Relaxed structures from a DFT study of these cases:
- the reaction Si(CF3COO)3* + CF3COOH(g) → Si(CF3COO)4* + H* (on O) at a top Si atom (originally bonded to 4 O) on amorphous SiO2 with 1.4 free OH per nm²
- the reaction Si(CF3COO)4* + 4 H* (on O) → Si vacancy holding 4 H + Si(CF3COO)4(g) at a top Si atom (originally bonded to 4 O) on amorphous SiO2 with 1.4 free OH per nm²
- the reaction Si* + 4 CF3COOH(g) → Si vacancy holding 4 H + Si(CF3COO)4(g) at a top Si atom (originally bonded to 4 O) on amorphous SiO2 with 1.4 free OH per nm²
- a top Si atom (originally bonded to 4 O) carrying 3 CF3COO (the surface has 3 H on its O atoms) on amorphous SiO2 with 1.4 free OH per nm²
- a top Si atom (originally bonded to 4 O) carrying 4 CF3COO (the surface has 4 H on its O atoms) on amorphous SiO2 with 1.4 free OH per nm²

They can include metastable forms and reference structures, such as a clean host or a free molecule. Learned potentials proposed many of the starting structures, and made any amorphous part.

A slab (8 C, 12 F, 12 H, 66 O and 29 Si atoms), relaxed in r2SCAN+rVV10 with the first 34 atoms held:
127
Lattice="12.0481 0 0 -0.1842 12.0409 0 0 0 30" pbc="T T F"
H 6.495 8.504 6
H 1.397 2.37 6.221
H 5.891 4.253 6.189
H 11.44 11.547 6.235
O 0.269 11.591 6.618
O 0.771 2.226 6.933
O 8.161 3.645 7.092
H 10.633 4.226 7.212
Si 6.606 3.958 7.436
Si 6.571 8.685 7.449
Si 0.771 0.764 7.654
O 7.192 10.182 7.744
H 2.94 4.14 7.884
Si 9.444 3.98 8.027
O 5.941 2.668 8.148
O 7.549 7.546 8.092
O 5.076 8.57 8.086
O 2.237 0.405 8.21
O 6.488 5.182 8.481
O 9.145 0.083 8.704
O 11.695 0.874 8.784
O 9.067 5.368 8.81
O 3.884 10.753 8.875
O 9.703 2.679 8.951
Si 7.654 6.183 8.968
Si 7.948 10.878 9.001
Si 3.326 0.06 9.346
Si 10.2 1.178 9.301
Si 4.285 9.267 9.312
O 8.806 9.659 9.647
O 2.968 8.441 9.835
O 6.863 11.426 10.101
O 5.329 9.28 10.562
O 2.308 11.819 10.685
Si 3.127 4.316 9.353
O 3.189 5.901 9.538
O 4.459 1.144 9.637
Si 5.376 2.443 9.621
O 4.489 3.711 10.03
O 1.913 3.64 10.175
O 6.703 2.233 10.536
O 7.305 6.406 10.53
Si 2.881 7.043 10.619
O 10.355 1.139 10.89
O 1.42 6.845 11.235
O 11.732 3.37 11.346
Si 9.072 9.395 11.259
O 9.01 3.266 11.552
Si 1.286 3.401 11.649
O 10.516 9.995 11.63
Si 10.464 2.527 11.745
O 4.075 7.127 11.711
Si 7.054 11.513 11.723
Si 7.653 2.442 11.782
O 8.913 7.889 11.809
Si 7.587 6.944 12.035
Si 4.988 8.449 11.961
Si 1.901 0.305 12.108
O 7.972 10.272 12.107
O 8.226 0.84 12.243
O 1.789 1.938 12.176
O 0.245 11.731 12.399
O 11.294 6.019 12.481
O 6.399 7.943 12.538
O 1.535 4.668 12.64
Si 0.835 6.183 12.605
O 5.799 11.8 12.685
O 4.145 9.488 12.839
Si 11.191 10.685 12.931
O 6.801 2.878 13.028
O 7.715 5.751 13.121
O 2.711 11.747 13.219
O 10.508 1.983 13.26
H 10.776 6.301 13.261
Si 9.412 0.868 13.666
O 9.984 11.502 13.746
O 1.236 7.234 13.783
O 11.794 9.516 13.848
Si 3.368 10.422 13.897
O 5.308 5.421 14.188
Si 5.788 11.859 14.381
Si 6.878 5.456 14.547
Si 7.094 2.494 14.595
H 4.797 6.15 14.57
Si 0.914 8.624 14.573
O 2.239 9.558 14.63
O 8.494 1.625 14.734
O 10.084 6.888 14.725
O 7.186 11.194 14.837
O 5.966 1.363 14.914
H 9.003 8.21 14.895
H 7.328 10.233 14.886
O 4.494 11.054 14.885
O 7.231 3.961 15.22
F -0.048 5.09 15.27
O 4.763 7.947 15.284
O 8.431 8.787 15.466
O 7.346 6.57 15.562
C 10.164 6.492 15.892
H 9.07 9.472 15.951
O 0.364 8.314 16.055
C 11.14 5.353 16.264
C 5.091 8.228 16.417
F 10.421 4.241 16.481
H 1.009 8.078 16.73
Si 7.778 7.603 16.794
O 9.46 6.863 16.88
O 6.272 8.504 16.871
O 9.695 10.232 16.985
F 2.938 7.634 17.252
F 11.836 5.631 17.361
O 5.311 5.822 17.442
F 3.537 9.713 17.406
C 3.989 8.449 17.488
C 9.193 9.725 17.991
C 6.296 5.776 18.143
O 7.358 6.526 18.097
O 8.378 8.745 18.051
F 4.407 8.238 18.727
F 7.432 3.86 18.931
C 6.435 4.707 19.251
F 10.496 11.218 19.294
F 5.317 3.998 19.377
C 9.521 10.318 19.379
F 8.43 10.916 19.873
F 9.897 9.356 20.222
F 6.724 5.262 20.431

A slab (8 C, 12 F, 12 H, 66 O and 29 Si atoms), relaxed in r2SCAN+rVV10 with the first 34 atoms held:
127
Lattice="12.0481 0 0 -0.1842 12.0409 0 0 0 30" pbc="T T F"
H 6.495 8.504 6
H 1.397 2.37 6.221
H 5.891 4.253 6.189
H 11.44 11.547 6.235
O 0.269 11.591 6.618
O 0.771 2.226 6.933
O 8.161 3.645 7.092
H 10.633 4.226 7.212
Si 6.606 3.958 7.436
Si 6.571 8.685 7.449
Si 0.771 0.764 7.654
O 7.192 10.182 7.744
H 2.94 4.14 7.884
Si 9.444 3.98 8.027
O 5.941 2.668 8.148
O 7.549 7.546 8.092
O 5.076 8.57 8.086
O 2.237 0.405 8.21
O 6.488 5.182 8.481
O 9.145 0.083 8.704
O 11.695 0.874 8.784
O 9.067 5.368 8.81
O 3.884 10.753 8.875
O 9.703 2.679 8.951
Si 7.654 6.183 8.968
Si 7.948 10.878 9.001
Si 3.326 0.06 9.346
Si 10.2 1.178 9.301
Si 4.285 9.267 9.312
O 8.806 9.659 9.647
O 2.968 8.441 9.835
O 6.863 11.426 10.101
O 5.329 9.28 10.562
O 2.308 11.819 10.685
Si 2.934 4.292 9.365
O 4.478 1.148 9.647
Si 5.323 2.519 9.633
O 2.975 5.883 9.563
O 4.305 3.707 9.993
O 1.708 3.633 10.225
O 7.349 6.419 10.537
Si 2.854 7.056 10.638
O 6.551 2.671 10.67
O 10.454 1.075 10.874
Si 9.108 9.507 11.288
O 1.446 6.929 11.4
O 9.122 3.241 11.553
O 4.126 7.1 11.658
Si 7.064 11.606 11.68
O 8.081 0.936 11.841
Si 7.689 2.509 11.782
Si 1.3 3.337 11.784
O 8.987 7.966 11.774
O 10.513 10.121 11.805
Si 10.4 2.284 11.94
O 11.73 3.191 11.878
Si 5.053 8.415 11.928
Si 7.716 6.984 12.003
O 7.94 10.314 12.078
Si 2.015 0.284 12.167
O 1.993 1.928 12.238
H 10.993 5.4 12.65
O 6.432 7.846 12.561
O 0.339 11.804 12.552
O 5.773 11.867 12.627
O 1.67 4.662 12.691
Si 1.046 6.196 12.799
O 4.3 9.381 12.949
O 11.497 6.125 13.031
O 7.968 5.809 13.08
Si 11.307 10.716 13.107
O 7.192 2.939 13.231
O 2.886 11.69 13.228
O 10.154 1.576 13.349
O 0.099 9.496 13.771
O 1.594 7.229 13.942
Si 3.65 10.456 13.962
H 5.831 6.751 14.138
O 10.238 11.346 14.21
Si 9.296 0.525 14.283
O 7.683 11.696 14.288
Si 6.064 12.037 14.261
O 5.939 5.906 14.606
Si 1.22 8.677 14.612
Si 7.764 5.47 14.685
Si 7.35 2.55 14.81
F 11.766 3.437 14.771
O 9.532 4.822 14.767
O 2.556 9.595 14.799
O 4.892 11.065 14.852
O 6.122 1.464 14.966
O 8.715 1.75 15.265
O 7.303 4.044 15.433
H 5.704 6.047 15.577
O 8.064 6.735 15.614
C 11.608 4.238 15.821
C 10.274 5.017 15.758
F 0.581 5.105 15.85
O 0.508 8.442 16.05
O 9.941 8.24 16.2
H 10.935 8.21 16.25
H 9.622 9.196 16.345
O 10.1 5.761 16.752
H 0.839 7.908 16.785
O 8.682 10.304 16.822
F 11.64 3.503 16.929
Si 8.828 7.071 17.064
O 5.738 5.995 17.175
C 7.764 9.653 17.311
F 6.447 11.623 17.346
O 7.678 8.381 17.442
F 5.403 9.742 17.625
C 6.617 5.571 17.907
C 6.536 10.399 17.879
O 7.861 5.895 17.981
O 11.866 7.29 18.33
F 6.795 3.28 18.421
O 9.62 7.386 18.599
C 6.284 4.431 18.903
F 4.971 4.278 19.036
C 10.858 7.413 18.987
F 6.668 10.524 19.203
F 6.815 4.65 20.104
C 10.931 7.658 20.514
F 10.371 8.842 20.812
F 0.142 7.671 20.937
F 10.267 6.704 21.177

A slab (8 C, 12 F, 12 H, 66 O and 29 Si atoms), relaxed in r2SCAN+rVV10 with the first 34 atoms held:
127
Lattice="12.0481 0 0 -0.1842 12.0409 0 0 0 30" pbc="T T F"
H 6.495 8.504 6
H 1.397 2.37 6.221
H 5.891 4.253 6.189
H 11.44 11.547 6.235
O 0.269 11.591 6.618
O 0.771 2.226 6.933
O 8.161 3.645 7.092
H 10.633 4.226 7.212
Si 6.606 3.958 7.436
Si 6.571 8.685 7.449
Si 0.771 0.764 7.654
O 7.192 10.182 7.744
H 2.94 4.14 7.884
Si 9.444 3.98 8.027
O 5.941 2.668 8.148
O 7.549 7.546 8.092
O 5.076 8.57 8.086
O 2.237 0.405 8.21
O 6.488 5.182 8.481
O 9.145 0.083 8.704
O 11.695 0.874 8.784
O 9.067 5.368 8.81
O 3.884 10.753 8.875
O 9.703 2.679 8.951
Si 7.654 6.183 8.968
Si 7.948 10.878 9.001
Si 3.326 0.06 9.346
Si 10.2 1.178 9.301
Si 4.285 9.267 9.312
O 8.806 9.659 9.647
O 2.968 8.441 9.835
O 6.863 11.426 10.101
O 5.329 9.28 10.562
O 2.308 11.819 10.685
Si 3.046 4.282 9.373
O 3.085 5.873 9.548
O 4.47 1.137 9.637
Si 5.366 2.457 9.623
O 4.426 3.695 10.027
O 1.832 3.614 10.228
O 6.695 2.318 10.544
O 7.331 6.395 10.54
Si 2.885 7.042 10.621
O 10.348 1.057 10.885
O 1.456 6.898 11.326
Si 9.121 9.436 11.26
O 9.084 3.193 11.619
O 11.749 3.186 11.679
O 4.14 7.086 11.652
O 10.561 10.016 11.689
Si 7.047 11.527 11.695
Si 7.671 2.459 11.789
Si 1.312 3.339 11.753
O 8.972 7.914 11.769
Si 10.446 2.308 11.928
Si 5.031 8.415 11.937
Si 7.65 6.992 12.01
O 7.989 10.296 12.077
Si 1.968 0.272 12.155
O 8.122 0.851 12.223
O 1.945 1.912 12.249
O 6.458 7.973 12.508
O 0.296 11.751 12.502
O 11.388 6.093 12.607
O 5.727 11.79 12.585
O 1.612 4.656 12.687
Si 0.937 6.18 12.687
O 4.21 9.379 12.909
O 6.838 3.016 13.014
Si 11.224 10.69 13.021
O 7.762 5.84 13.148
O 2.816 11.681 13.235
H 10.891 5.593 13.276
O 10.333 1.638 13.363
Si 9.115 0.6 13.898
O 1.406 7.204 13.882
O -0.082 9.517 13.867
Si 3.534 10.407 13.941
O 9.974 11.334 13.897
Si 5.925 11.985 14.239
O 7.531 11.599 14.41
O 5.574 6.097 14.534
Si 7.081 2.607 14.577
Si 7.106 5.589 14.629
Si 1.074 8.637 14.604
H 7.921 10.104 14.605
O 10.071 4.847 14.674
O 2.426 9.548 14.745
O 5.926 1.462 14.814
O 8.482 1.84 14.826
O 8.095 9.131 14.848
O 4.77 11.024 14.844
F 0.194 3.394 15.088
O 7.089 4.059 15.268
H 5.072 6.016 15.351
H 7.272 8.79 15.38
H 8.836 9.12 15.528
O 7.982 6.45 15.691
C 10.308 4.553 15.827
O 0.509 8.316 16.094
C 11.463 3.574 16.158
O 6.164 8.555 16.353
F 10.983 2.385 16.538
H 1.095 7.834 16.683
O 9.77 9.232 16.802
O 9.697 4.943 16.897
F 0.177 4.055 17.149
Si 8.565 6.274 17.181
O 5.661 5.521 17.54
C 6.456 8.16 17.475
C 10.197 8.434 17.603
O 9.917 7.164 17.702
O 7.55 7.624 17.876
F 4.181 8.256 18.148
C 6.476 5.057 18.299
O 7.779 5.228 18.265
F 11.666 10.083 18.469
C 5.425 8.42 18.601
C 11.163 8.887 18.722
F 0.118 8.016 18.889
F 5.557 9.688 19.021
F 6.551 2.881 19.203
C 6.078 4.112 19.453
F 4.759 4.043 19.57
F 5.605 7.614 19.649
F 10.468 8.943 19.868
F 6.593 4.535 20.61

A slab (8 C, 12 F, 12 H, 66 O and 29 Si atoms), relaxed in r2SCAN+rVV10 with the first 34 atoms held:
127
Lattice="12.0481 0 0 -0.1842 12.0409 0 0 0 30" pbc="T T F"
H 6.495 8.504 6
H 1.397 2.37 6.221
H 5.891 4.253 6.189
H 11.44 11.547 6.235
O 0.269 11.591 6.618
O 0.771 2.226 6.933
O 8.161 3.645 7.092
H 10.633 4.226 7.212
Si 6.606 3.958 7.436
Si 6.571 8.685 7.449
Si 0.771 0.764 7.654
O 7.192 10.182 7.744
H 2.94 4.14 7.884
Si 9.444 3.98 8.027
O 5.941 2.668 8.148
O 7.549 7.546 8.092
O 5.076 8.57 8.086
O 2.237 0.405 8.21
O 6.488 5.182 8.481
O 9.145 0.083 8.704
O 11.695 0.874 8.784
O 9.067 5.368 8.81
O 3.884 10.753 8.875
O 9.703 2.679 8.951
Si 7.654 6.183 8.968
Si 7.948 10.878 9.001
Si 3.326 0.06 9.346
Si 10.2 1.178 9.301
Si 4.285 9.267 9.312
O 8.806 9.659 9.647
O 2.968 8.441 9.835
O 6.863 11.426 10.101
O 5.329 9.28 10.562
O 2.308 11.819 10.685
Si 3.125 4.314 9.353
O 3.173 5.899 9.539
O 4.458 1.145 9.637
Si 5.375 2.444 9.621
O 4.49 3.714 10.029
O 1.915 3.628 10.172
O 6.702 2.233 10.533
O 7.302 6.408 10.528
Si 2.881 7.044 10.621
O 10.351 1.14 10.89
O 11.738 3.363 11.347
O 1.426 6.86 11.252
Si 9.072 9.39 11.258
O 9.009 3.267 11.551
Si 1.292 3.396 11.649
O 10.517 9.988 11.628
Si 10.464 2.529 11.744
O 4.085 7.121 11.703
Si 7.055 11.508 11.724
Si 7.652 2.442 11.779
O 8.91 7.886 11.812
Si 7.579 6.943 12.034
Si 4.986 8.449 11.962
Si 1.898 0.303 12.107
O 7.977 10.27 12.107
O 8.225 0.839 12.241
O 1.803 1.937 12.183
O 0.228 11.753 12.375
O 11.296 6.012 12.453
O 6.4 7.949 12.539
O 1.542 4.666 12.634
Si 0.835 6.178 12.608
O 5.804 11.784 12.693
O 4.129 9.475 12.843
Si 11.193 10.695 12.919
O 6.797 2.871 13.026
O 7.693 5.742 13.112
H 10.768 6.246 13.243
O 2.683 11.719 13.225
O 10.504 1.988 13.26
Si 9.41 0.871 13.659
O 9.984 11.505 13.742
O 1.216 7.213 13.806
O 11.817 9.544 13.842
Si 3.352 10.403 13.91
O 5.295 5.444 14.204
Si 5.782 11.843 14.389
Si 6.869 5.451 14.546
Si 7.087 2.485 14.593
H 4.789 6.148 14.632
Si 0.901 8.606 14.585
O 8.488 1.617 14.731
O 10.06 6.762 14.701
O 2.233 9.533 14.655
O 5.963 1.352 14.911
H 9.015 8.121 14.904
H 7.314 10.222 14.948
O 4.479 11.052 14.885
O 7.174 11.178 14.865
O 7.216 3.953 15.216
F -0.039 4.972 15.2
O 4.893 8.035 15.313
O 8.536 8.733 15.524
O 7.365 6.557 15.557
C 10.164 6.342 15.857
O 0.353 8.194 16.037
H 9.282 9.249 15.995
C 11.112 5.164 16.177
F 10.358 4.05 16.255
C 5.194 8.264 16.464
H -0.083 8.855 16.59
Si 7.83 7.511 16.834
O 9.495 6.717 16.87
O 6.382 8.47 16.954
O 10.205 9.69 17.138
F 3.017 7.729 17.239
F 11.752 5.327 17.321
O 5.332 5.77 17.414
C 4.078 8.482 17.517
F 3.693 9.776 17.476
C 6.311 5.676 18.116
O 7.393 6.403 18.098
O 8.503 8.592 18.117
C 9.549 9.313 18.118
F 7.313 3.633 18.719
F 4.482 8.218 18.758
C 6.43 4.55 19.168
F 5.264 3.941 19.355
C 10.012 9.798 19.511
F 11.334 9.639 19.619
F 9.733 11.104 19.625
F 6.869 5.007 20.341
F 9.416 9.146 20.498

A slab (8 C, 12 F, 12 H, 66 O and 29 Si atoms), relaxed in r2SCAN+rVV10 with the first 34 atoms held:
127
Lattice="12.0481 0 0 -0.1842 12.0409 0 0 0 30" pbc="T T F"
H 6.495 8.504 6
H 1.397 2.37 6.221
H 5.891 4.253 6.189
H 11.44 11.547 6.235
O 0.269 11.591 6.618
O 0.771 2.226 6.933
O 8.161 3.645 7.092
H 10.633 4.226 7.212
Si 6.606 3.958 7.436
Si 6.571 8.685 7.449
Si 0.771 0.764 7.654
O 7.192 10.182 7.744
H 2.94 4.14 7.884
Si 9.444 3.98 8.027
O 5.941 2.668 8.148
O 7.549 7.546 8.092
O 5.076 8.57 8.086
O 2.237 0.405 8.21
O 6.488 5.182 8.481
O 9.145 0.083 8.704
O 11.695 0.874 8.784
O 9.067 5.368 8.81
O 3.884 10.753 8.875
O 9.703 2.679 8.951
Si 7.654 6.183 8.968
Si 7.948 10.878 9.001
Si 3.326 0.06 9.346
Si 10.2 1.178 9.301
Si 4.285 9.267 9.312
O 8.806 9.659 9.647
O 2.968 8.441 9.835
O 6.863 11.426 10.101
O 5.329 9.28 10.562
O 2.308 11.819 10.685
Si 2.917 4.271 9.385
Si 5.317 2.511 9.606
O 3.001 5.863 9.577
O 4.49 1.133 9.656
O 4.286 3.67 10.019
O 1.677 3.622 10.251
O 6.683 2.678 10.433
O 7.401 6.431 10.557
Si 2.887 7.05 10.642
O 10.329 1.041 10.904
Si 9.223 9.528 11.241
O 1.491 6.89 11.415
O 10.752 9.956 11.518
Si 7.627 2.604 11.702
O 9.119 3.237 11.731
O 4.168 7.105 11.653
Si 7.143 11.626 11.68
Si 1.271 3.272 11.81
O 9.041 8.005 11.804
Si 5.06 8.44 11.939
O 7.939 1.046 11.951
O 11.737 2.969 11.983
Si 7.717 7.078 12.004
Si 10.338 2.172 12.072
O 8.206 10.481 12.084
Si 2.069 0.283 12.169
O 2.076 1.917 12.253
O 6.489 7.993 12.512
O 0.388 11.784 12.46
O 1.614 4.589 12.727
H 10.994 6.841 12.746
O 5.845 11.689 12.652
Si 1.08 6.142 12.802
Si 11.57 10.473 12.838
O 6.737 3.242 12.867
O 11.518 6.058 12.946
O 4.286 9.387 12.957
O 7.915 5.974 13.188
O 0.506 9.261 13.295
O 2.902 11.676 13.256
O 10.062 1.483 13.519
O 1.754 7.068 13.972
Si 3.675 10.451 13.995
O 10.547 10.871 14.023
Si 6.172 0.083 14.239
Si 6.718 2.923 14.438
Si 1.372 8.571 14.482
H 10.184 10.12 14.531
O 7.782 0.015 14.553
O 5.753 1.634 14.641
Si 9.044 1.08 14.737
Si 7.557 5.629 14.725
O 2.631 9.546 14.853
O 4.881 11.123 14.897
O 8.21 2.511 14.986
O 6.495 4.422 15.042
H 8.947 3.916 15.332
O 8.986 4.919 15.329
O 9.715 8.768 15.442
O 7.209 6.952 15.538
H 9.863 5.344 15.764
O 0.49 8.448 15.819
O 9.807 0.826 16.107
H 10.596 0.272 16.224
O 10.906 6.01 16.342
H 6.607 6.911 16.289
F 7.499 9.761 16.552
C 9.692 8.827 16.652
O 2.497 6.17 16.759
O 11.589 11.161 16.907
F 4.735 8.498 17.084
C 11.42 5.85 17.443
C 2.8 7.149 17.389
Si 0.339 8.329 17.41
C 8.41 9.293 17.395
F 10.595 3.638 17.474
F 5.066 6.393 17.456
O 10.616 8.533 17.507
C 4.273 7.441 17.77
O 2.034 8.117 17.82
C -0.044 10.888 18.008
O 0.056 6.731 18.074
F 7.867 8.261 18.075
C 11.299 4.51 18.204
F 8.706 10.254 18.279
F 0.455 4.001 18.441
O 0.448 9.737 18.384
F 11.711 1.04 18.749
F 4.417 7.686 19.07
C -0.018 11.919 19.158
F 10.669 4.701 19.364
F 1.421 0.077 19.575
F 11.305 11.477 20.19

A slab (8 C, 12 F, 12 H, 66 O and 29 Si atoms), relaxed in r2SCAN+rVV10 with the first 34 atoms held:
127
Lattice="12.0481 0 0 -0.1842 12.0409 0 0 0 30" pbc="T T F"
H 6.495 8.504 6
H 1.397 2.37 6.221
H 5.891 4.253 6.189
H 11.44 11.547 6.235
O 0.269 11.591 6.618
O 0.771 2.226 6.933
O 8.161 3.645 7.092
H 10.633 4.226 7.212
Si 6.606 3.958 7.436
Si 6.571 8.685 7.449
Si 0.771 0.764 7.654
O 7.192 10.182 7.744
H 2.94 4.14 7.884
Si 9.444 3.98 8.027
O 5.941 2.668 8.148
O 7.549 7.546 8.092
O 5.076 8.57 8.086
O 2.237 0.405 8.21
O 6.488 5.182 8.481
O 9.145 0.083 8.704
O 11.695 0.874 8.784
O 9.067 5.368 8.81
O 3.884 10.753 8.875
O 9.703 2.679 8.951
Si 7.654 6.183 8.968
Si 7.948 10.878 9.001
Si 3.326 0.06 9.346
Si 10.2 1.178 9.301
Si 4.285 9.267 9.312
O 8.806 9.659 9.647
O 2.968 8.441 9.835
O 6.863 11.426 10.101
O 5.329 9.28 10.562
O 2.308 11.819 10.685
Si 2.912 4.27 9.388
Si 5.323 2.515 9.613
O 2.988 5.863 9.586
O 4.489 1.135 9.657
O 4.281 3.67 10.015
O 1.673 3.626 10.262
O 6.67 2.702 10.467
O 7.38 6.453 10.54
Si 2.894 7.052 10.649
O 10.345 1.024 10.896
Si 9.21 9.517 11.24
O 1.505 6.893 11.444
O 10.744 9.942 11.533
Si 7.632 2.605 11.731
O 9.137 3.215 11.744
O 4.173 7.11 11.658
Si 7.14 11.628 11.684
Si 1.265 3.262 11.817
O 9.042 7.991 11.788
O 7.952 1.04 11.928
Si 5.072 8.442 11.941
O 11.738 2.947 11.998
Si 7.712 7.06 12.001
Si 10.341 2.137 12.079
O 8.207 10.479 12.087
Si 2.082 0.287 12.169
O 2.085 1.916 12.258
O 6.502 8.008 12.511
O 0.401 11.78 12.468
H 10.998 6.83 12.56
O 1.596 4.579 12.747
O 5.844 11.709 12.658
Si 1.078 6.13 12.812
Si 11.634 10.43 12.801
O 6.783 3.213 12.931
O 11.508 6.114 12.957
O 4.288 9.378 12.969
O 7.89 5.921 13.12
O 0.637 9.234 13.161
O 2.909 11.678 13.258
O 10.089 1.379 13.492
O 1.768 7.027 14.018
Si 3.697 10.464 13.996
O 10.718 10.727 14.11
Si 6.195 0.106 14.253
Si 1.415 8.568 14.415
H 10.143 9.985 14.382
Si 6.851 2.927 14.518
O 7.62 11.997 14.535
H 9.909 5.474 14.635
Si 9.066 1.031 14.729
O 5.827 1.647 14.701
Si 7.702 5.661 14.736
O 2.63 9.56 14.859
O 4.89 11.137 14.9
O 8.299 2.428 15.037
O 9.655 8.444 15.03
O 6.672 4.424 15.112
O 9.197 5.349 15.276
O 7.139 6.974 15.482
H 6.198 7.047 15.66
O 0.402 8.528 15.713
H 10.7 0.041 15.778
F 11.434 3.251 15.797
O 11.868 5.881 15.931
O 9.935 0.578 16.007
F 4.355 7.131 16.149
C 9.598 8.357 16.235
F 7.598 9.662 16.316
H 0.179 9.825 16.393
Si 0.09 7.391 16.929
C 11.317 3.745 17.026
C 11.67 5.239 17.012
O 10.434 7.766 17.037
O 2.179 4.866 17.067
C 2.525 6.014 17.148
C 8.508 9.074 17.074
O 1.793 7.102 17.151
O 0.06 10.493 17.185
F 4.802 5.348 17.306
C 4.015 6.407 17.254
F 10.069 3.595 17.458
F 0.084 3.088 17.845
F 9.14 10.039 17.793
F 7.911 8.259 17.939
O 11.736 5.939 18.061
F 4.245 7.175 18.319
O 0.251 8.571 18.339
C 0.129 9.81 18.256
F 11.757 11.852 19.365
C 0.082 10.602 19.578
F 1.306 10.59 20.115
F 11.283 10.017 20.416

A slab (8 C, 12 F, 12 H, 66 O and 29 Si atoms), relaxed in r2SCAN+rVV10 with the first 34 atoms held:
127
Lattice="12.0481 0 0 -0.1842 12.0409 0 0 0 30" pbc="T T F"
H 6.495 8.504 6
H 1.397 2.37 6.221
H 5.891 4.253 6.189
H 11.44 11.547 6.235
O 0.269 11.591 6.618
O 0.771 2.226 6.933
O 8.161 3.645 7.092
H 10.633 4.226 7.212
Si 6.606 3.958 7.436
Si 6.571 8.685 7.449
Si 0.771 0.764 7.654
O 7.192 10.182 7.744
H 2.94 4.14 7.884
Si 9.444 3.98 8.027
O 5.941 2.668 8.148
O 7.549 7.546 8.092
O 5.076 8.57 8.086
O 2.237 0.405 8.21
O 6.488 5.182 8.481
O 9.145 0.083 8.704
O 11.695 0.874 8.784
O 9.067 5.368 8.81
O 3.884 10.753 8.875
O 9.703 2.679 8.951
Si 7.654 6.183 8.968
Si 7.948 10.878 9.001
Si 3.326 0.06 9.346
Si 10.2 1.178 9.301
Si 4.285 9.267 9.312
O 8.806 9.659 9.647
O 2.968 8.441 9.835
O 6.863 11.426 10.101
O 5.329 9.28 10.562
O 2.308 11.819 10.685
Si 2.917 4.271 9.386
Si 5.317 2.51 9.605
O 3 5.863 9.578
O 4.49 1.133 9.655
O 4.287 3.67 10.019
O 1.677 3.621 10.251
O 6.685 2.676 10.431
O 7.401 6.431 10.557
Si 2.887 7.05 10.643
O 10.329 1.041 10.904
Si 9.223 9.527 11.241
O 1.492 6.891 11.417
O 10.753 9.954 11.519
Si 7.628 2.603 11.7
O 9.12 3.236 11.73
O 4.168 7.105 11.652
Si 7.143 11.625 11.68
Si 1.272 3.272 11.81
O 9.04 8.004 11.804
Si 5.059 8.44 11.939
O 7.938 1.046 11.952
O 11.737 2.969 11.982
Si 7.717 7.078 12.005
Si 10.338 2.171 12.072
O 8.207 10.481 12.083
Si 2.068 0.283 12.169
O 2.076 1.916 12.253
O 6.489 7.994 12.512
O 0.388 11.784 12.461
O 1.613 4.589 12.728
H 10.992 6.841 12.75
O 5.846 11.687 12.651
Si 1.079 6.142 12.803
Si 11.57 10.472 12.839
O 6.736 3.244 12.863
O 11.516 6.056 12.944
O 4.285 9.388 12.956
O 7.913 5.976 13.191
O 0.507 9.262 13.299
O 2.901 11.675 13.257
O 10.064 1.482 13.518
O 1.75 7.067 13.976
Si 3.675 10.45 13.996
O 10.545 10.87 14.023
Si 6.172 0.082 14.238
Si 6.717 2.922 14.433
Si 1.372 8.571 14.487
H 10.177 10.117 14.525
O 7.783 0.015 14.552
O 5.752 1.633 14.636
Si 9.043 1.081 14.736
Si 7.549 5.63 14.726
O 2.633 9.544 14.855
O 4.881 11.122 14.896
O 8.209 2.512 14.98
O 6.491 4.42 15.039
H 8.942 3.918 15.335
O 8.979 4.921 15.336
O 9.718 8.748 15.424
O 7.195 6.951 15.54
H 9.858 5.342 15.762
O 0.494 8.454 15.826
O 9.804 0.832 16.107
H 10.587 0.271 16.232
O 10.919 6 16.337
H 6.593 6.907 16.292
F 7.499 9.756 16.519
C 9.688 8.813 16.633
O 2.547 6.23 16.765
O 11.568 11.158 16.912
F 4.731 8.591 17.117
C 11.425 5.847 17.443
C 2.82 7.208 17.41
Si 0.333 8.333 17.415
C 8.408 9.296 17.368
F 10.574 3.646 17.496
F 5.097 6.496 17.516
O 10.605 8.515 17.495
C 4.281 7.533 17.809
O 2.025 8.152 17.843
C -0.088 10.884 18.021
O 0.065 6.73 18.07
F 7.861 8.279 18.066
C 11.289 4.516 18.216
F 8.71 10.27 18.238
O 0.407 9.736 18.4
F 0.439 3.995 18.458
F 11.639 1.03 18.762
F 4.404 7.793 19.108
C -0.105 11.906 19.179
F 10.662 4.725 19.376
F 1.318 0.061 19.645
F 11.18 11.454 20.179

A molecule (8 C, 12 F, 8 O and 1 Si atoms), relaxed in r2SCAN+rVV10:
29
pbc="F F F"
Si -0.133 0.289 -0.111
O -1.65 0.757 -0.501
C -2.392 0.325 -1.542
C -3.795 0.965 -1.474
F -4.392 0.645 -0.323
F -4.542 0.543 -2.482
F -3.688 2.298 -1.54
O -2.036 -0.429 -2.389
O 0.863 1.39 -0.825
C 2.167 1.452 -0.486
C 2.882 2.538 -1.316
F 2.314 3.729 -1.092
F 2.778 2.257 -2.619
F 4.162 2.602 -0.987
O 2.696 0.772 0.338
O -1.416 -2.254 0.244
C -0.389 -2.272 -0.361
C 0.292 -3.542 -0.906
F 1.53 -3.645 -0.417
F -0.401 -4.618 -0.563
F 0.364 -3.476 -2.24
O 0.332 -1.178 -0.679
O -0.055 0.445 1.511
C 0.567 -0.362 2.403
C 0.723 0.388 3.742
F -0.482 0.706 4.229
F 1.415 1.518 3.555
F 1.359 -0.367 4.623
O 0.929 -1.476 2.21
